Relaxed point defects in Hf5MoN6 (C2/m)

Each is one defect in a periodic cell, named by the atoms that it adds and removes. Nearby atoms may have rearranged, and its site needn't be the most stable one. Unless it was free, the lattice is the bulk crystal's, which may come from another functional.

Hg in place of one Hf atom (Hf29HgMo6N36), relaxed in r2SCAN:
72
Lattice="0 9.5512 0 -6.4601 -4.7756 -5.1951 -3.6211 0 10.3665" pbc="T T T"
Hf -6.457 -1.504 -5.193
Hg -6.456 4.777 -5.192
N -5.486 0.002 -3.888
N -5.499 -3.053 -3.83
N -5.499 3.058 -3.83
Hf -7.367 -3.209 -2.569
Hf -4.567 -1.534 -2.553
Mo -7.364 0.002 -2.58
Hf -4.567 1.538 -2.553
Hf -7.368 3.213 -2.569
Mo -4.421 4.777 -2.59
N -6.369 4.778 -1.362
N -6.395 -1.639 -1.255
N -6.395 1.643 -1.255
N -3.658 3.098 -1.253
N -3.659 6.457 -1.253
N -3.753 0.002 -1.199
Hf -2.786 4.778 -0.077
Hf -8.266 -4.774 -0.01
Hf -8.268 -1.506 -0.009
Hf -2.714 -1.521 -0.014
Hf -5.505 0.002 0.017
Hf -8.267 1.509 -0.01
Hf -2.714 1.524 -0.014
Hf -5.568 3.267 0.045
Hf -5.568 6.288 0.045
N -1.836 3.147 1.246
N -4.448 4.778 1.239
N -1.836 6.408 1.246
N -7.385 -3.117 1.283
N -4.591 -1.621 1.28
N -7.278 0.002 1.285
N -4.591 1.624 1.28
N -7.385 3.121 1.282
N -1.94 0.002 1.414
Mo -6.289 4.777 2.457
Hf -6.442 -1.583 2.6
Mo -9.167 0.002 2.556
Hf -6.443 1.587 2.599
Hf -3.632 3.193 2.574
Hf -3.632 6.362 2.575
Mo -3.786 0.001 2.719
N -8.136 4.778 3.759
N -8.239 -1.628 3.927
N -5.627 0.002 3.936
N -8.238 1.632 3.927
N -2.689 1.659 3.891
N -5.483 3.155 3.894
N -2.794 4.777 3.888
N -5.484 6.4 3.894
N -2.689 7.896 3.892
Hf -4.506 -1.51 5.127
Hf -4.506 1.513 5.128
Hf -10.077 1.508 5.173
Hf -7.36 3.257 5.185
Hf -4.567 4.778 5.159
Hf -7.361 6.299 5.186
Hf -7.286 0.002 5.252
N -6.417 -1.677 6.427
N -6.416 1.682 6.427
N -3.68 3.136 6.429
N -6.322 4.778 6.374
N -3.68 6.419 6.429
N -3.705 0.002 6.533
Hf -2.709 1.567 7.744
Hf -5.509 3.241 7.726
Hf -5.509 6.315 7.726
Hf -2.709 7.988 7.743
Mo -5.651 0.002 7.766
N -4.574 1.72 9.005
N -4.575 7.835 9.004
N -4.587 4.778 9.06
